Relaxed crystal structures

HgCo(SeCN)4 (I-4), relaxed in r2SCAN:
{"group": "I-4", "cell": {"a": 11.259, "c": 4.888}, "sites": [["Hg", "2a", 0, 0, 0], ["Co", "2c", 0, 0.5, 0.25], ["C", "8g", 0.0694, 0.2852, 0.8926], ["N", "8g", 0.0418, 0.3669, 0.0243], ["Se", "8g", 0.1148, 0.1615, 0.6869]]}

NaCN (Imm2), relaxed in r2SCAN:
{"group": "Imm2", "cell": {"a": 3.597, "b": 5.463, "c": 4.846}, "sites": [["Na", "2a", 0, 0, 0], ["C", "2b", 0, 0.5, 0.9051], ["N", "2b", 0, 0.5, 0.146]]}

KSCN (Cm), relaxed in r2SCAN:
{"group": "Cm", "cell": {"a": 7.665, "b": 4.963, "c": 6.262, "beta": 124.01}, "sites": [["K", "2a", 0, 0, 0], ["N", "2a", 0.4644, 0, 0.1917], ["C", "2a", 0.4762, 0, 0.3877], ["S", "2a", 0.4779, 0, 0.6494]]}

LiCa4C6N3 (R3m), relaxed in r2SCAN:
{"group": "R3m", "cell": {"a": 10.133, "c": 6.165}, "sites": [["Li", "3a", 0, 0, 0], ["Ca", "3a", 0, 0, 0.492], ["Ca", "9b", 0.8327, 0.1673, 0.1533], ["C", "9b", 0.1103, 0.8897, 0.2101], ["C", "9b", 0.1707, 0.8293, 0.3296], ["N", "9b", 0.2303, 0.7697, 0.4473]]}

NaCaC2N (Cm), relaxed in r2SCAN:
{"group": "Cm", "cell": {"a": 5.237, "b": 5.146, "c": 5.268, "beta": 106.24}, "sites": [["C", "2a", 0, 0, 0], ["N", "2a", 0.1785, 0, 0.2178], ["C", "2a", 0.8225, 0, 0.7701], ["Na", "2a", 0.6746, 0, 0.2673], ["Ca", "2a", 0.3076, 0, 0.6865]]}

Ca3C4N2 (P1), relaxed in r2SCAN:
{"group": "P1", "cell": {"a": 6.54, "b": 3.744, "c": 5.549, "alpha": 100.19, "beta": 89.36, "gamma": 74.48}, "sites": [["Ca", "1a", 0, 0, 0], ["Ca", "1a", 0.5594, 0.7791, 0.2386], ["Ca", "1a", 0.4464, 0.2069, 0.7548], ["C", "1a", 0.2583, 0.4145, 0.1594], ["C", "1a", 0.2406, 0.5871, 0.3876], ["N", "1a", 0.2525, 0.7617, 0.6003], ["C", "1a", 0.7568, 0.233, 0.4204], ["C", "1a", 0.7606, 0.4259, 0.6336], ["N", "1a", 0.7392, 0.6008, 0.8595]]}

NaCaC2N (Pm), relaxed in r2SCAN:
{"group": "Pm", "cell": {"a": 5.181, "b": 5.108, "c": 5.344, "beta": 106.71}, "sites": [["C", "1a", 0, 0, 0], ["N", "1a", 0.1787, 0, 0.2257], ["C", "1a", 0.8287, 0, 0.7726], ["Na", "1a", 0.6802, 0, 0.2782], ["Ca", "1a", 0.3126, 0, 0.6886], ["C", "1b", 0.4958, 0.5, -0.0502], ["N", "1b", 0.6619, 0.5, 0.1765], ["C", "1b", 0.3146, 0.5, 0.7234], ["Ca", "1b", 0.1531, 0.5, 0.2169], ["Na", "1b", 0.7916, 0.5, 0.6373]]}

LiCaC2N (Cm), relaxed in PBEsol:
{"group": "Cm", "cell": {"a": 5.238, "b": 5.007, "c": 4.931, "beta": 103.71}, "sites": [["C", "2a", 0, 0, 0], ["N", "2a", 0.1707, 0, 0.2293], ["C", "2a", 0.8339, 0, 0.7565], ["Li", "2a", 0.7681, 0, 0.3152], ["Ca", "2a", 0.3389, 0, 0.7073]]}

LiCaC2N (Cm), relaxed in PBEsol:
{"group": "Cm", "cell": {"a": 5.32, "b": 5.128, "c": 9.238, "beta": 103.6}, "sites": [["Li", "4b", 0.25, 0.2464, 0], ["C", "2a", 0.0603, 0, 0.1271], ["C", "2a", 0.9769, 0, 0.2471], ["N", "2a", 0.922, 0, 0.3753], ["Ca", "2a", 0.4643, 0, 0.3549], ["Ca", "2a", 0.0364, 0, 0.6376], ["C", "2a", 0.5535, 0, 0.6313], ["C", "2a", 0.5123, 0, 0.765], ["N", "2a", 0.4428, 0, 0.8872]]}

LiCaC2N (Cm), relaxed in r2SCAN:
{"group": "Cm", "cell": {"a": 5.352, "b": 5.172, "c": 9.263, "beta": 103.23}, "sites": [["Li", "4b", 0.25, 0.2468, 0], ["C", "2a", 0.0592, 0, 0.127], ["C", "2a", 0.9786, 0, 0.2469], ["N", "2a", 0.9244, 0, 0.3747], ["Ca", "2a", 0.4656, 0, 0.3545], ["Ca", "2a", 0.0377, 0, 0.6387], ["C", "2a", 0.5547, 0, 0.6329], ["C", "2a", 0.513, 0, 0.7654], ["N", "2a", 0.444, 0, 0.8871]]}

LiCaC2N (C2/m), relaxed in r2SCAN:
{"group": "C2/m", "cell": {"a": 5.454, "b": 5.357, "c": 9.595, "beta": 102.5}, "sites": [["Li", "4e", 0.25, 0.25, 0], ["N", "4i", -0.1323, 0, 0.1351], ["C", "4i", 1.0471, 0, 0.2437], ["C", "4i", 1.2068, 0, 0.3647], ["Ca", "4i", 0.6791, 0, 0.366]]}

LiCaC2N (C2/m), relaxed in PBEsol:
{"group": "C2/m", "cell": {"a": 5.242, "b": 5.212, "c": 9.293, "beta": 103.26}, "sites": [["Li", "4g", 0, 0.2463, 0], ["N", "4i", 0.8035, 0, 0.1065], ["C", "4i", 0.7321, 0, 0.2281], ["C", "4i", 0.6909, 0, 0.3611], ["Ca", "4i", 0.2088, 0, 0.3629]]}

Li2CaMgC4N2 (Cm), relaxed in r2SCAN:
{"group": "Cm", "cell": {"a": 5.251, "b": 5.224, "c": 8.855, "beta": 106.13}, "sites": [["Li", "4b", 0.25, 0.2445, 0], ["C", "2a", 0.0695, 0, 0.1333], ["C", "2a", 0.9417, 0, 0.238], ["N", "2a", 0.826, 0, 0.3463], ["Mg", "2a", 0.4281, 0, 0.3434], ["Ca", "2a", -0.0135, 0, 0.6193], ["C", "2a", 0.4961, 0, 0.6004], ["C", "2a", 0.4795, 0, 0.7435], ["N", "2a", 0.4308, 0, 0.8753]]}
